Relaxed point defects in CaB4O7 (Pmn21)

Each is one defect in a periodic cell, named by the atoms that it adds and removes. Nearby atoms may have rearranged, and its site needn't be the most stable one. Unless it was free, the lattice is the bulk crystal's, which may come from another functional.

One Ca vacancy (B40Ca9O70, net moment 2 μB), relaxed in r2SCAN:
119
Lattice="0 -4.3671 8.383 0 8.7342 4.1915 -10.5827 13.1012 8.383" pbc="T T T"
B -1.283 3.615 2.193
O -1.426 3.407 3.626
O -2.93 5.945 3.609
Ca 0.001 1.375 4.16
B -2.653 2.967 4.202
B -2.636 7.324 4.193
B -4.025 5.129 4.297
O -2.391 2.793 5.706
O -3.881 5.342 5.726
O -2.387 7.152 5.711
O -3.86 9.706 5.716
O 0.001 7.482 5.946
O -1.461 0.655 6.017
O -1.46 5.015 6.063
O -1.456 9.37 6.181
B -2.656 1.415 6.285
B -2.654 5.773 6.296
B -2.638 10.137 6.293
B -1.298 -0.729 6.397
B -1.276 3.615 6.386
Ca -5.29 7.408 6.357
B -1.292 7.983 6.399
O -1.467 -0.836 7.818
O -2.907 1.582 7.792
O -1.413 3.394 7.816
O -2.911 5.944 7.807
O -1.39 7.715 7.827
O -7.653 10.311 7.8
O -2.923 10.338 7.808
O -9.161 12.084 7.816
O -5.293 5.588 8.015
O -5.283 9.963 8.02
O -5.302 14.348 8.036
O -6.756 12.464 8.149
O -3.833 3.719 8.177
O -6.736 8.09 8.168
O -3.804 8.093 8.156
O -3.847 12.461 8.166
B -2.636 2.956 8.4
B -2.629 7.307 8.404
B -7.943 11.691 8.383
B -4.018 5.12 8.498
Ca 0.001 5.558 8.537
B -6.559 9.493 8.487
B -4.007 9.493 8.486
B -6.586 13.864 8.482
O -2.386 2.765 9.892
O -3.895 5.365 9.918
O -2.371 7.149 9.904
O -6.699 9.712 9.915
O -3.881 9.707 9.913
O -8.194 11.521 9.902
O -6.724 14.066 9.909
O -8.209 15.877 9.895
O -1.505 4.982 10.225
O -10.581 16.246 10.16
O -1.463 0.647 10.262
O -9.128 13.738 10.373
B -2.662 1.408 10.483
B -2.651 5.766 10.5
B -7.926 10.141 10.486
B -7.945 14.502 10.486
B -1.271 3.625 10.614
Ca -5.287 7.405 10.571
Ca -5.297 11.791 10.563
B -9.289 12.351 10.591
B -9.296 16.715 10.576
O -1.419 3.35 12.008
O -2.901 5.966 11.986
O -7.67 10.313 11.998
O -9.192 12.081 12.019
O -7.657 14.703 12
O -9.155 16.506 12.009
O -5.284 5.603 12.219
O -5.288 9.967 12.211
O -3.822 3.73 12.345
O -6.747 8.09 12.369
O -3.837 8.08 12.366
O -6.778 12.46 12.35
B -7.942 7.324 12.591
B -2.62 7.312 12.595
B -7.954 11.674 12.596
B -7.929 16.066 12.586
Ca -10.581 18.815 12.621
B -6.56 5.117 12.677
B -3.997 5.13 12.673
B -6.562 9.492 12.689
B -4.013 9.484 12.676
B -6.572 13.86 12.678
O -6.695 5.332 14.102
O -8.193 7.132 14.083
O -2.369 7.143 14.086
O -6.685 9.733 14.111
O -3.882 9.699 14.102
O -8.21 11.516 14.096
O -6.697 14.077 14.104
O -8.19 15.894 14.089
O -10.581 16.235 14.307
O -9.075 9.349 14.416
O -10.581 11.864 14.383
O -9.117 13.757 14.401
O -9.119 18.116 14.446
B -7.917 5.774 14.673
Ca -5.29 7.403 14.738
B -7.93 10.134 14.693
B -7.923 14.516 14.668
B -9.309 7.992 14.805
Ca -5.285 11.766 14.754
B -9.281 12.372 14.78
B -9.304 16.716 14.769
O -7.682 10.333 16.179
O -9.112 12.267 16.202
O -7.667 14.685 16.174
O -9.167 16.494 16.199
O -6.74 12.448 16.557
B -7.957 11.68 16.787
Ca -10.582 14.429 16.86
O -10.581 16.25 18.508
O -9.115 13.747 18.643
